Relaxed structures from a DFT study of CH3O adsorbed on Si-terminated PtSi(011) (axes b < a < c)

They can include metastable forms and reference structures, such as a clean host or a free molecule. Learned potentials proposed many of the starting structures, and made any amorphous part.

A slab (CH3OPt48Si48), relaxed in rev-vdW-DF2 with the first 48 atoms held:
101
Lattice="13.2958 0 0 -5.9615 11.8844 0 0 0 25" pbc="T T F"
Si 6.135 1.099 6
Si 12.101 1.52 6
Si 1.321 4.07 6
Si 7.286 4.491 6
Si -3.494 7.041 6
Si 2.472 7.462 6
Si 4.988 10.012 6
Si -2.342 10.433 6
Pt 3.877 0.831 6.859
Pt 8.06 2.352 6.859
Pt -0.938 3.802 6.859
Pt 3.245 5.323 6.859
Pt 7.544 6.773 6.859
Pt -1.569 8.294 6.859
Pt 2.729 9.744 6.859
Pt 6.912 11.265 6.859
Pt 10.164 0.376 7.21
Pt 1.167 1.826 7.21
Pt 5.35 3.347 7.21
Pt 9.648 4.797 7.21
Pt 0.535 6.318 7.21
Pt 4.834 7.768 7.21
Pt -4.279 9.289 7.21
Pt 0.019 10.739 7.21
Si 7.906 0.108 8.069
Si 10.422 2.658 8.069
Si 3.091 3.079 8.069
Si 5.607 5.629 8.069
Si -1.723 6.051 8.069
Si 0.793 8.601 8.069
Si 6.758 9.022 8.069
Si -4.021 11.572 8.069
Si 4.608 0.151 9.099
Si 7.124 2.701 9.099
Si -0.206 3.122 9.099
Si 2.31 5.672 9.099
Si 8.275 6.093 9.099
Si -2.505 8.643 9.099
Si 3.461 9.065 9.099
Si 5.977 11.615 9.099
Pt 0.567 0.984 9.958
Pt 4.866 2.433 9.958
Pt 9.049 3.955 9.958
Pt 0.051 5.405 9.958
Pt 4.234 6.926 9.958
Pt 8.533 8.376 9.958
Pt -0.58 9.897 9.958
Pt 3.719 11.347 9.958
Pt 6.955 0.471 10.268
Pt 11.175 1.969 10.265
Pt 2.139 3.444 10.265
Pt 6.359 4.934 10.259
Pt -2.673 6.413 10.263
Pt 1.549 7.912 10.265
Pt 5.798 9.389 10.273
Pt -3.265 10.882 10.263
Si 2.847 1.302 11.12
Si 8.946 1.636 11.12
Si -1.969 4.271 11.12
Si 4.128 4.612 11.122
Si 6.506 7.238 11.09
Si -0.683 7.581 11.125
Si 1.701 10.211 11.123
Si 7.791 10.568 11.106
Si -0.425 1.239 12.283
Si 5.539 1.633 12.288
Si 8.056 4.184 12.282
Si 0.721 4.622 12.291
Si 3.245 7.162 12.294
Si 9.22 7.572 12.283
Si -1.578 10.136 12.288
Si 4.404 10.545 12.29
Pt 10.546 0.972 13.044
Pt 5.73 3.941 13.034
Pt 0.915 6.93 13.047
Pt -3.921 9.883 13.031
Pt 0.409 11.333 13.046
Pt 1.552 2.439 13.052
Pt 10.028 5.396 13.056
Pt 5.23 8.355 13.105
Pt 3.575 0.417 13.196
Pt 7.843 1.893 13.202
Pt -1.236 3.401 13.199
Pt 3.026 4.867 13.207
Pt 7.242 6.371 13.163
Pt -1.787 7.844 13.212
Pt 2.454 9.338 13.201
Pt 6.702 10.839 13.206
Si 1.295 0.186 14.15
Si 4.965 6.097 14.138
Si 7.482 8.678 14.105
Si 3.821 2.711 14.165
Si 9.781 3.132 14.161
Si -0.995 5.689 14.174
Si 0.164 9.087 14.159
Si 2.683 11.627 14.169
O 7.695 8.436 15.713
H -3.566 8.57 16.18
C 8.754 8.936 16.536
H -4.533 10.039 16.532
H 8.571 8.576 17.556

A slab (CH3OPt48Si48), relaxed in rev-vdW-DF2 with the first 48 atoms held:
101
Lattice="13.2958 0 0 -5.9615 11.8844 0 0 0 25" pbc="T T F"
Si 6.135 1.099 6
Si 12.101 1.52 6
Si 1.321 4.07 6
Si 7.286 4.491 6
Si -3.494 7.041 6
Si 2.472 7.462 6
Si 4.988 10.012 6
Si -2.342 10.433 6
Pt 3.877 0.831 6.859
Pt 8.06 2.352 6.859
Pt -0.938 3.802 6.859
Pt 3.245 5.323 6.859
Pt 7.544 6.773 6.859
Pt -1.569 8.294 6.859
Pt 2.729 9.744 6.859
Pt 6.912 11.265 6.859
Pt 10.164 0.376 7.21
Pt 1.167 1.826 7.21
Pt 5.35 3.347 7.21
Pt 9.648 4.797 7.21
Pt 0.535 6.318 7.21
Pt 4.834 7.768 7.21
Pt -4.279 9.289 7.21
Pt 0.019 10.739 7.21
Si 7.906 0.108 8.069
Si 10.422 2.658 8.069
Si 3.091 3.079 8.069
Si 5.607 5.629 8.069
Si -1.723 6.051 8.069
Si 0.793 8.601 8.069
Si 6.758 9.022 8.069
Si -4.021 11.572 8.069
Si 4.608 0.151 9.099
Si 7.124 2.701 9.099
Si -0.206 3.122 9.099
Si 2.31 5.672 9.099
Si 8.275 6.093 9.099
Si -2.505 8.643 9.099
Si 3.461 9.065 9.099
Si 5.977 11.615 9.099
Pt 0.567 0.984 9.958
Pt 4.866 2.433 9.958
Pt 9.049 3.955 9.958
Pt 0.051 5.405 9.958
Pt 4.234 6.926 9.958
Pt 8.533 8.376 9.958
Pt -0.58 9.897 9.958
Pt 3.719 11.347 9.958
Pt 6.955 0.471 10.263
Pt 11.177 1.969 10.265
Pt 2.13 3.447 10.274
Pt 6.364 4.94 10.262
Pt -2.674 6.413 10.268
Pt 1.547 7.911 10.265
Pt 5.806 9.386 10.265
Pt -3.27 10.876 10.258
Si 2.839 1.296 11.089
Si 8.946 1.639 11.125
Si -1.966 4.269 11.123
Si 4.124 4.625 11.107
Si 6.514 7.245 11.12
Si -0.682 7.578 11.12
Si 1.699 10.213 11.12
Si 7.795 10.554 11.122
Si -0.421 1.22 12.294
Si 5.553 1.629 12.282
Si 8.051 4.193 12.287
Si 0.738 4.602 12.29
Si 3.242 7.18 12.283
Si 9.207 7.574 12.287
Si -1.572 10.125 12.282
Si 4.388 10.564 12.291
Pt 10.544 0.987 13.047
Pt 5.708 3.94 13.031
Pt 10.038 5.391 13.045
Pt 0.918 6.914 13.044
Pt -3.898 9.882 13.034
Pt 1.564 2.412 13.106
Pt 5.219 8.381 13.052
Pt 0.399 11.338 13.056
Pt 3.575 0.427 13.161
Pt 7.842 1.901 13.212
Pt -1.212 3.396 13.201
Pt 3.036 4.896 13.207
Pt 7.243 6.359 13.195
Pt -1.785 7.834 13.202
Pt 2.431 9.342 13.199
Pt 6.693 10.809 13.207
Si 1.299 0.154 14.137
Si 3.815 2.735 14.105
Si 9.794 3.144 14.159
Si -0.984 5.684 14.169
Si 4.963 6.127 14.151
Si 7.488 8.652 14.165
Si 0.153 9.073 14.161
Si 2.673 11.631 14.174
O 4.032 2.49 15.712
H 6.073 2.489 16.163
C 5.128 2.931 16.518
H 5.215 4.03 16.491
H 4.927 2.604 17.546

A slab (CH3OPt48Si48), relaxed in rev-vdW-DF2 with the first 48 atoms held:
101
Lattice="13.2958 0 0 -5.9615 11.8844 0 0 0 25" pbc="T T F"
Si 6.135 1.099 6
Si 12.101 1.52 6
Si 1.321 4.07 6
Si 7.286 4.491 6
Si -3.494 7.041 6
Si 2.472 7.462 6
Si 4.988 10.012 6
Si -2.342 10.433 6
Pt 3.877 0.831 6.859
Pt 8.06 2.352 6.859
Pt -0.938 3.802 6.859
Pt 3.245 5.323 6.859
Pt 7.544 6.773 6.859
Pt -1.569 8.294 6.859
Pt 2.729 9.744 6.859
Pt 6.912 11.265 6.859
Pt 10.164 0.376 7.21
Pt 1.167 1.826 7.21
Pt 5.35 3.347 7.21
Pt 9.648 4.797 7.21
Pt 0.535 6.318 7.21
Pt 4.834 7.768 7.21
Pt -4.279 9.289 7.21
Pt 0.019 10.739 7.21
Si 7.906 0.108 8.069
Si 10.422 2.658 8.069
Si 3.091 3.079 8.069
Si 5.607 5.629 8.069
Si -1.723 6.051 8.069
Si 0.793 8.601 8.069
Si 6.758 9.022 8.069
Si -4.021 11.572 8.069
Si 4.608 0.151 9.099
Si 7.124 2.701 9.099
Si -0.206 3.122 9.099
Si 2.31 5.672 9.099
Si 8.275 6.093 9.099
Si -2.505 8.643 9.099
Si 3.461 9.065 9.099
Si 5.977 11.615 9.099
Pt 0.567 0.984 9.958
Pt 4.866 2.433 9.958
Pt 9.049 3.955 9.958
Pt 0.051 5.405 9.958
Pt 4.234 6.926 9.958
Pt 8.533 8.376 9.958
Pt -0.58 9.897 9.958
Pt 3.719 11.347 9.958
Pt 6.953 0.473 10.265
Pt 11.173 1.963 10.258
Pt 2.141 3.442 10.263
Pt 6.363 4.94 10.265
Pt -2.684 6.418 10.274
Pt 1.55 7.911 10.263
Pt 5.808 9.384 10.268
Pt -3.268 10.882 10.265
Si 2.846 1.3 11.12
Si 8.942 1.641 11.122
Si -1.975 4.267 11.09
Si 4.132 4.61 11.125
Si 6.515 7.24 11.123
Si -0.691 7.597 11.106
Si 1.699 10.216 11.12
Si 7.799 10.549 11.12
Si -0.425 1.212 12.282
Si 5.535 1.651 12.291
Si 8.06 4.191 12.294
Si 0.738 4.601 12.283
Si 3.236 7.165 12.288
Si 9.219 7.573 12.29
Si -1.573 10.152 12.283
Si 4.392 10.546 12.288
Pt 10.544 0.969 13.034
Pt 5.729 3.959 13.047
Pt 0.893 6.911 13.031
Pt 5.224 8.362 13.045
Pt -3.897 9.885 13.044
Pt 1.546 2.425 13.056
Pt 10.044 5.384 13.105
Pt 0.404 11.352 13.052
Pt 3.578 0.429 13.199
Pt 7.84 1.896 13.207
Pt -1.24 3.399 13.162
Pt 3.027 4.873 13.212
Pt 7.269 6.367 13.201
Pt -1.779 7.868 13.206
Pt 2.428 9.33 13.196
Pt 6.696 10.806 13.202
Si 9.78 3.125 14.138
Si -1 5.707 14.105
Si 0.148 9.099 14.15
Si 1.3 0.16 14.161
Si 3.819 2.718 14.174
Si 4.979 6.116 14.159
Si 7.497 8.656 14.169
Si 2.673 11.624 14.165
O -0.787 5.464 15.713
H 1.251 5.558 16.174
C 0.284 5.945 16.531
H 0.316 7.048 16.523
H 0.096 5.592 17.553

A slab (CH3OPt48Si48), relaxed in rev-vdW-DF2 with the first 48 atoms held:
101
Lattice="13.2958 0 0 -5.9615 11.8844 0 0 0 25" pbc="T T F"
Si 6.135 1.099 6
Si 12.101 1.52 6
Si 1.321 4.07 6
Si 7.286 4.491 6
Si -3.494 7.041 6
Si 2.472 7.462 6
Si 4.988 10.012 6
Si -2.342 10.433 6
Pt 3.877 0.831 6.859
Pt 8.06 2.352 6.859
Pt -0.938 3.802 6.859
Pt 3.245 5.323 6.859
Pt 7.544 6.773 6.859
Pt -1.569 8.294 6.859
Pt 2.729 9.744 6.859
Pt 6.912 11.265 6.859
Pt 10.164 0.376 7.21
Pt 1.167 1.826 7.21
Pt 5.35 3.347 7.21
Pt 9.648 4.797 7.21
Pt 0.535 6.318 7.21
Pt 4.834 7.768 7.21
Pt -4.279 9.289 7.21
Pt 0.019 10.739 7.21
Si 7.906 0.108 8.069
Si 10.422 2.658 8.069
Si 3.091 3.079 8.069
Si 5.607 5.629 8.069
Si -1.723 6.051 8.069
Si 0.793 8.601 8.069
Si 6.758 9.022 8.069
Si -4.021 11.572 8.069
Si 4.608 0.151 9.099
Si 7.124 2.701 9.099
Si -0.206 3.122 9.099
Si 2.31 5.672 9.099
Si 8.275 6.093 9.099
Si -2.505 8.643 9.099
Si 3.461 9.065 9.099
Si 5.977 11.615 9.099
Pt 0.567 0.984 9.958
Pt 4.866 2.433 9.958
Pt 9.049 3.955 9.958
Pt 0.051 5.405 9.958
Pt 4.234 6.926 9.958
Pt 8.533 8.376 9.958
Pt -0.58 9.897 9.958
Pt 3.719 11.347 9.958
Pt 6.953 0.473 10.265
Pt 11.173 1.963 10.258
Pt 2.141 3.442 10.262
Pt 6.363 4.941 10.265
Pt -2.684 6.418 10.273
Pt 1.55 7.911 10.263
Pt 5.808 9.384 10.268
Pt -3.268 10.882 10.265
Si 2.846 1.3 11.12
Si 8.942 1.641 11.122
Si -1.975 4.267 11.09
Si 4.132 4.61 11.126
Si 6.515 7.24 11.123
Si -0.691 7.597 11.106
Si 1.7 10.216 11.12
Si 7.799 10.549 11.12
Si -0.425 1.212 12.282
Si 5.536 1.651 12.291
Si 8.06 4.191 12.294
Si 0.739 4.601 12.283
Si 3.237 7.164 12.288
Si 9.219 7.573 12.29
Si -1.573 10.152 12.283
Si 4.392 10.546 12.288
Pt 10.545 0.969 13.034
Pt 5.73 3.959 13.047
Pt 0.893 6.912 13.031
Pt 5.224 8.362 13.045
Pt -3.897 9.885 13.044
Pt 1.546 2.425 13.056
Pt 10.045 5.384 13.106
Pt 0.405 11.352 13.052
Pt 3.578 0.429 13.198
Pt 7.84 1.896 13.207
Pt -1.24 3.399 13.162
Pt 3.028 4.873 13.213
Pt 7.269 6.367 13.201
Pt -1.779 7.867 13.205
Pt 2.429 9.33 13.196
Pt 6.696 10.806 13.202
Si 9.78 3.125 14.138
Si -1 5.707 14.105
Si 0.148 9.099 14.149
Si 1.3 0.16 14.161
Si 3.82 2.718 14.174
Si 4.979 6.116 14.159
Si 7.497 8.656 14.17
Si 2.674 11.624 14.165
O -0.786 5.466 15.713
H 1.251 5.535 16.18
C 0.288 5.942 16.529
H 0.338 7.044 16.507
H 0.091 5.605 17.555

A slab (CH3OPt48Si48), relaxed in rev-vdW-DF2 with the first 48 atoms held:
101
Lattice="13.2958 0 0 -5.9615 11.8844 0 0 0 25" pbc="T T F"
Si 6.135 1.099 6
Si 12.101 1.52 6
Si 1.321 4.07 6
Si 7.286 4.491 6
Si -3.494 7.041 6
Si 2.472 7.462 6
Si 4.988 10.012 6
Si -2.342 10.433 6
Pt 3.877 0.831 6.859
Pt 8.06 2.352 6.859
Pt -0.938 3.802 6.859
Pt 3.245 5.323 6.859
Pt 7.544 6.773 6.859
Pt -1.569 8.294 6.859
Pt 2.729 9.744 6.859
Pt 6.912 11.265 6.859
Pt 10.164 0.376 7.21
Pt 1.167 1.826 7.21
Pt 5.35 3.347 7.21
Pt 9.648 4.797 7.21
Pt 0.535 6.318 7.21
Pt 4.834 7.768 7.21
Pt -4.279 9.289 7.21
Pt 0.019 10.739 7.21
Si 7.906 0.108 8.069
Si 10.422 2.658 8.069
Si 3.091 3.079 8.069
Si 5.607 5.629 8.069
Si -1.723 6.051 8.069
Si 0.793 8.601 8.069
Si 6.758 9.022 8.069
Si -4.021 11.572 8.069
Si 4.608 0.151 9.099
Si 7.124 2.701 9.099
Si -0.206 3.122 9.099
Si 2.31 5.672 9.099
Si 8.275 6.093 9.099
Si -2.505 8.643 9.099
Si 3.461 9.065 9.099
Si 5.977 11.615 9.099
Pt 0.567 0.984 9.958
Pt 4.866 2.433 9.958
Pt 9.049 3.955 9.958
Pt 0.051 5.405 9.958
Pt 4.234 6.926 9.958
Pt 8.533 8.376 9.958
Pt -0.58 9.897 9.958
Pt 3.719 11.347 9.958
Pt 6.955 0.471 10.263
Pt 11.177 1.969 10.265
Pt 2.13 3.447 10.274
Pt 6.364 4.94 10.263
Pt -2.674 6.413 10.268
Pt 1.547 7.911 10.265
Pt 5.806 9.386 10.265
Pt -3.27 10.876 10.258
Si 2.839 1.296 11.09
Si 8.946 1.639 11.125
Si -1.966 4.269 11.123
Si 4.124 4.626 11.106
Si 6.514 7.245 11.12
Si -0.682 7.578 11.12
Si 1.698 10.213 11.12
Si 7.795 10.554 11.122
Si -0.421 1.22 12.294
Si 5.553 1.63 12.283
Si 8.051 4.193 12.287
Si 0.737 4.602 12.29
Si 3.242 7.181 12.283
Si 9.206 7.575 12.288
Si -1.572 10.126 12.282
Si 4.388 10.564 12.291
Pt 10.544 0.988 13.047
Pt 5.708 3.94 13.031
Pt 10.038 5.391 13.045
Pt 0.918 6.914 13.044
Pt -3.899 9.883 13.034
Pt 1.563 2.412 13.106
Pt 5.219 8.381 13.052
Pt 0.399 11.338 13.056
Pt 3.575 0.428 13.162
Pt 7.842 1.902 13.212
Pt -1.212 3.396 13.201
Pt 3.035 4.896 13.206
Pt 7.243 6.359 13.196
Pt -1.785 7.835 13.202
Pt 2.431 9.343 13.199
Pt 6.693 10.809 13.207
Si 1.298 0.154 14.138
Si 3.814 2.736 14.105
Si 4.962 6.128 14.15
Si 9.793 3.145 14.159
Si -0.984 5.685 14.169
Si 7.488 8.653 14.165
Si 0.153 9.074 14.161
Si 2.672 11.632 14.175
O 4.029 2.492 15.713
H 6.069 2.579 16.17
C 5.103 2.969 16.53
H 5.138 4.071 16.524
H 4.916 2.615 17.551
